Relaxed structures: amorphous Al43Y33Hf24 oxide

A learned potential made each cell by melting and quenching, and DFT then relaxed it at 0 K.

A cell of the glass, with its volume free (Al17Hf9O63Y13), relaxed in r2SCAN+rVV10:
102
Lattice="10.8029 0 0 0 10.8029 0 0 0 10.8029" pbc="T T T"
Al 2.207 8.092 0.082
Al 7.18 6.08 0.236
O 4.089 8.254 0.198
Hf 4.604 3.584 0.262
Y 7.163 1.261 0.574
O 10.767 3.755 0.688
O 6.098 9.992 0.734
O 0.594 1.031 0.753
Y 10.407 6.002 0.95
O 8.826 10.309 0.875
O 5.975 5.087 0.978
O 1.735 6.67 1.015
O 1.968 9.569 1.099
O 8.175 7.268 1.16
Al 9.962 0.539 1.699
O 3.294 0.668 1.707
O 8.948 1.963 1.699
O 3.292 3.813 1.7
O 5.823 2.594 1.902
O 8.578 4.635 2.005
Al 9.926 3.451 2.317
Y 4.333 9.3 2.325
Al 1.794 0.066 2.554
O 10.282 7.668 2.55
Hf 6.743 4.291 2.751
Y 2.601 5.551 2.774
O 0.288 4.972 2.901
O 0.037 10.603 2.979
O 4.001 7.279 3.09
Y 3.906 2.308 3.291
Hf 8.364 7.704 3.287
O 6.973 6.197 3.578
O 6.433 8.633 3.577
O 2.238 9.431 3.589
O 10.411 2.449 3.703
O 4.91 4.865 3.848
O 2.034 1.298 3.966
Al 5.334 6.697 4.01
Hf 0.323 8.793 3.995
O 4.702 10.555 4.19
O 9.095 9.246 4.319
O 2.527 3.83 4.408
O 7.483 3.639 4.477
Al 10.73 5.68 4.469
Al 1.058 2.841 4.644
O 7.371 0.614 4.733
O 9.208 6.482 4.718
O 1.187 6.963 4.721
Al 6.307 10.01 4.683
Y 9.639 0.612 5.19
O 4.779 2.31 5.395
Y 2.821 10.521 5.443
O 0.181 4.343 5.528
Hf 6.757 2.266 5.737
O 0.521 9.95 5.717
Y 7.536 5.503 5.816
O 5.449 6.728 5.801
Y 4.023 4.415 6.002
O 0.561 2.01 6.226
Al 1.659 7.192 6.439
O 6.352 9.457 6.408
O 8.718 2.444 6.602
Al 10.177 3.457 6.805
O 2.606 8.659 6.801
O 2.557 5.806 6.918
O 6.198 3.988 6.97
Al 6.038 7.834 7.069
O 9.018 10.487 7.204
O 2.805 0.713 7.316
O 9.09 4.836 7.34
O 0.096 7.435 7.26
O 7.576 7.084 7.444
O 6.517 1.216 7.52
Al 7.337 10.465 7.577
Al 1.619 2.019 7.671
O 2.958 3.262 7.681
Y 0.045 9.613 7.917
Y 4.494 1.686 8.286
O 0.352 3.352 8.4
Hf 9.427 6.544 8.416
O 4.872 8.094 8.405
Al 3.15 8.812 8.459
Y 7.621 3.47 8.608
Y 2.04 5.077 8.881
O 0.921 0.987 9.035
O 6.905 9.83 9.17
O 2.76 7.179 9.307
O 4.052 10.357 9.35
O 9.4 8.401 9.413
O 1.722 9.34 9.476
O 0.1 5.92 9.59
O 8.706 1.96 9.773
O 4.231 5.122 9.787
O 8.192 5.367 9.821
Al 4.521 6.876 9.835
O 6.004 2.565 9.921
Al 5.345 9.313 10.037
Hf 10.566 2.354 10.138
O 3.314 2.156 10.173
O 6.29 7.412 10.268
Hf 2.347 0.328 10.533
Hf 7.979 8.879 10.676

A cell of the glass, with its volume free (Al16Hf9O60Y12), relaxed in r2SCAN+rVV10:
97
Lattice="10.6565 0 0 0 10.6565 0 0 0 10.6565" pbc="T T T"
Y 0.67 0.467 0.078
O 9.799 4.565 0.076
O 6.45 9.018 0.092
O 1.574 2.706 0.16
O 3.605 8.108 0.217
O 7.129 2.741 0.391
Al 10.403 6.18 0.744
O 9.767 1.79 0.889
Al 2.441 6.925 0.892
Hf 3.044 3.945 0.968
O 6.933 5.904 1.062
O 2.503 10.579 1.17
Hf 6.099 4.093 1.259
O 7.742 0.234 1.549
Y 5.366 7.588 1.523
Hf 0.106 3.397 1.638
O 1.246 5.356 1.566
O 3.757 5.788 1.58
Y 5.683 0.612 2.051
O 4.534 2.897 2.13
O 10.349 10.112 2.138
O 9.974 7.079 2.328
O 2.017 7.941 2.333
Al 9.196 0.793 2.478
Al 2.859 9.55 2.556
O 4.599 9.463 2.56
O 1.948 3.303 2.712
O 9.352 4.413 2.651
Y 7.985 6.109 3.091
O 10.273 2.147 3.269
O 6.403 4.245 3.289
Hf 0.257 8.606 3.287
O 6.121 7.077 3.602
Al 5.147 3.112 3.812
Y 1.93 5.336 3.861
O 1.821 10.131 3.856
O 5.983 1.583 4.017
O 8.383 0.537 4.064
Al 9.493 3.714 4.247
Y 1.675 1.737 4.365
O 3.497 6.508 4.816
O 9.544 8.808 4.762
O 3.745 3.045 4.874
O 8.718 5.309 5.016
O 0.943 7.007 5.015
O 0.453 3.838 5.056
Al 5.247 6.813 5.132
Al 7.266 1.462 5.277
O 8.491 2.828 5.39
Al 9.28 10.436 5.381
O 10.648 0.854 5.761
Al 2.423 7.246 6.064
O 5.296 8.245 6.102
O 5.673 5.383 6.165
Y 9.589 7.08 6.2
O 3.993 0.499 6.328
Al 4.32 2.209 6.352
O 7.962 0.244 6.49
O 6.152 2.42 6.476
Hf 7.407 4.364 6.606
O 2.6 8.895 6.585
O 1.881 2.12 6.726
Al 4.294 9.483 6.707
Hf 10.486 2.776 6.775
Y 1.441 10.606 7.336
O 8.112 6.092 7.389
O 2.748 6.246 7.48
O 10.006 9.446 7.453
O 8.938 3.513 7.748
O 4.026 3.04 7.92
O 0.821 4.202 7.934
O 0.213 6.865 7.89
Al 8.423 10.196 8.047
Y 4.583 5.26 8.296
O 7.651 8.67 8.412
O 4.731 9.507 8.469
O 0.094 1.663 8.632
O 6.66 4.186 8.621
Al 1.443 5.766 8.612
Hf 2.117 2.843 8.731
Al 6.048 8.495 9.042
O 2.641 0.889 9.09
O 7.605 0.724 9.201
Y 5.736 2.144 9.179
Hf 10.484 8.318 9.237
O 5.701 6.816 9.308
O 1.469 9.432 9.434
Y 7.756 6.052 9.473
O 2.613 4.755 9.635
Y 8.911 2.714 9.718
O 9.461 9.935 10.028
Hf 3.542 10.032 10.116
O 1.139 6.844 10.267
O 4.725 3.804 10.444
O 9.305 7.209 10.432
O 4.934 0.727 10.649
Al 7.805 10.184 10.621

A cell of the glass, with its volume free (Al16Hf9O60Y12), relaxed in r2SCAN+rVV10:
97
Lattice="10.7004 0 0 0 10.7004 0 0 0 10.7004" pbc="T T T"
O 1.497 2.525 0.114
O 9.566 3.456 0.247
O 5.188 4.866 0.256
O 1.912 10.449 0.345
O 5.554 8.895 0.409
O 2.805 6.352 0.72
O 10.453 7.418 0.76
O 9.56 10.634 0.944
O 5.866 2.409 1.017
Hf 9.349 5.299 1.047
O 7.902 6.919 1.335
Al 4.178 5.563 1.508
O 5.411 6.775 1.822
O 4.23 10.578 2.014
Al 4.799 1.502 2.136
O 8.246 1.987 2.055
O 7.971 4.523 2.232
Y 9.053 8.716 2.216
O 0.178 4.941 2.324
Al 9.546 0.96 2.417
Al 6.896 3.066 2.432
Y 1.35 7.01 2.408
Hf 5.131 8.792 2.389
Y 2.076 0.132 2.452
O 3.272 2.222 2.588
O 6.989 9.404 2.876
O 0.326 1.706 2.952
O 3.279 8.128 3.018
O 0.532 9.277 3.009
O 3.38 5.156 3.069
Hf 7.004 6.192 3.092
O 5.861 4.344 3.286
O 6.07 1.622 3.367
Al 0.169 3.492 3.386
Al 3.069 3.492 3.762
O 8.837 7.168 3.759
O 8.942 10.69 3.765
O 5.631 7.319 4.213
Hf 6.907 0.099 4.36
O 1.514 3.68 4.481
Hf 3.665 6.763 4.516
O 9.637 3.626 4.612
O 1.652 6.791 4.598
O 5.114 9.985 4.686
Al 5.586 4.012 4.983
O 4.089 3.129 5.139
O 7.482 5.494 5.138
Y 10.696 10.489 5.055
O 6.884 2.894 5.434
Al 8.246 3.969 5.507
Al 8.766 6.76 5.463
O 2.25 10.6 5.49
Al 3.823 9.759 5.808
O 4.719 5.389 5.881
O 3.588 8.04 6.135
O 7.576 0.095 6.318
O 10.573 1.51 6.318
O 10.103 6.061 6.344
O 7.806 7.904 6.344
Y 0.368 3.906 6.448
Y 1.107 7.407 6.615
O 10.257 9.088 6.587
Al 2.488 0.844 7.047
O 2.288 2.555 7.013
Y 5.758 7.196 6.977
Hf 3.6 3.999 7.098
O 8.575 3.847 7.22
O 2.102 5.45 7.288
O 3.974 10.617 7.362
Y 7.105 1.966 7.475
Hf 8.361 9.306 7.649
O 5.209 2.975 7.764
Al 10.613 1.394 8.023
O 6.598 5.785 8.323
O 6.556 8.751 8.442
O 0.016 3.037 8.508
O 1.446 0.547 8.551
Al 7.95 4.743 8.626
O 9.371 0.424 8.791
O 4.273 7.21 8.935
O 1.161 7.646 8.946
O 3.479 4.274 9.145
O 9.337 8.325 9.144
O 6.625 0.802 9.279
O 7.23 3.337 9.441
Hf 2.658 6.158 9.408
Y 5.033 10.099 9.382
O 8.856 5.788 9.723
Al 10.334 6.87 9.66
Hf 5.135 3.168 9.843
O 3.992 1.429 9.951
O 0.658 5.349 9.982
Y 0.144 9.689 9.988
Al 2.289 1.21 10.118
Al 0.404 3.61 10.095
Y 6.266 6.961 10.284
Y 8.186 1.639 10.59

A cell of the glass, with its volume free (Al15Hf9O60Y13), relaxed in r2SCAN+rVV10:
97
Lattice="10.7324 0 0 0 10.7324 0 0 0 10.7324" pbc="T T T"
Hf 1.599 7.045 0.075
O 8.339 8.867 0.163
O 10.376 7.175 0.323
O 7.662 5.828 0.496
O 1.44 5.111 0.901
O 1.648 10.709 0.937
Al 5.785 0.478 0.95
O 2.445 2.873 1.126
Y 9.618 5.168 1.093
O 4.998 1.986 1.23
O 10.321 2.932 1.157
O 4.374 4.811 1.213
O 6.095 7.749 1.232
O 4.428 10.186 1.541
O 2.691 7.71 1.598
Al 8.311 9.704 1.675
O 9.722 0.005 1.781
Hf 3.145 1.067 1.826
Al 2.827 4.457 1.922
O 7.103 0.208 2.016
Y 6.195 5.627 2.174
Al 0.573 10.285 2.275
Y 8.655 1.916 2.402
O 7.813 3.976 2.361
O 0.463 8.713 3.088
Y 5.23 8.774 3.097
O 8.095 8.872 3.196
O 1.55 0.587 3.282
O 10.017 5.555 3.264
Al 2.082 8.009 3.256
O 2.747 4.249 3.681
O 4.728 6.731 3.673
O 3.925 1.551 3.807
Al 8.545 4.553 3.856
O 3.147 9.271 3.881
O 9.746 3.143 4.076
O 7.573 6.106 4.083
Y 9.529 7.544 4.26
O 1.852 6.652 4.379
O 8.209 0.979 4.455
Al 7.71 10.033 4.555
Y 0.696 4.467 4.777
Hf 2.759 0.358 4.891
O 6.067 9.56 4.882
Al 3.481 2.969 4.961
Hf 3.655 5.9 5.093
O 1.817 2.268 5.289
O 4.749 4.173 5.3
O 7.672 3.915 5.372
O 8.813 9.268 5.676
Hf 9.074 2.253 5.834
Al 7.565 5.694 5.896
O 9.343 6.124 5.973
O 2.316 4.65 6.421
O 3.468 9.938 6.371
O 10.381 0.856 6.536
O 6.163 6.642 6.498
O 3.925 1.932 6.573
O 10.409 3.615 6.723
O 3.498 7.014 6.824
Y 5.331 8.7 6.777
Y 5.979 3.227 6.963
Al 9.7 10.029 6.961
O 7.806 1.981 7.355
Y 1.321 2.332 7.457
O 10.694 8.716 7.517
O 6.018 10.602 7.489
O 7.468 4.932 7.728
Y 2.115 8.655 7.746
Y 9.729 5.42 8.038
O 1.966 0.265 8.1
Hf 4.156 0.53 8.15
Hf 2.828 5.493 8.206
Al 6.149 6.007 8.198
O 4.831 4.809 8.437
O 8.888 10.209 8.554
O 1.025 6.387 8.654
O 4.018 9.291 8.672
O 5.539 2.062 8.83
Hf 7.26 0.695 8.879
O 8.663 7.115 9.006
O 2.3 3.76 9.252
O 6.072 7.389 9.259
Hf 9.868 8.562 9.483
O 3.27 6.891 9.675
O 0.543 1.71 9.764
O 10.225 4.054 9.751
Al 1.672 0.25 9.904
O 1.21 9.046 9.854
O 3.324 1.049 10.055
O 6.035 10.426 10.164
Al 9.723 2.398 10.284
Y 4.349 3.208 10.286
O 8.16 1.739 10.431
Al 7.38 7.387 10.497
Y 4.545 8.514 10.575
Al 1.134 3.445 10.683
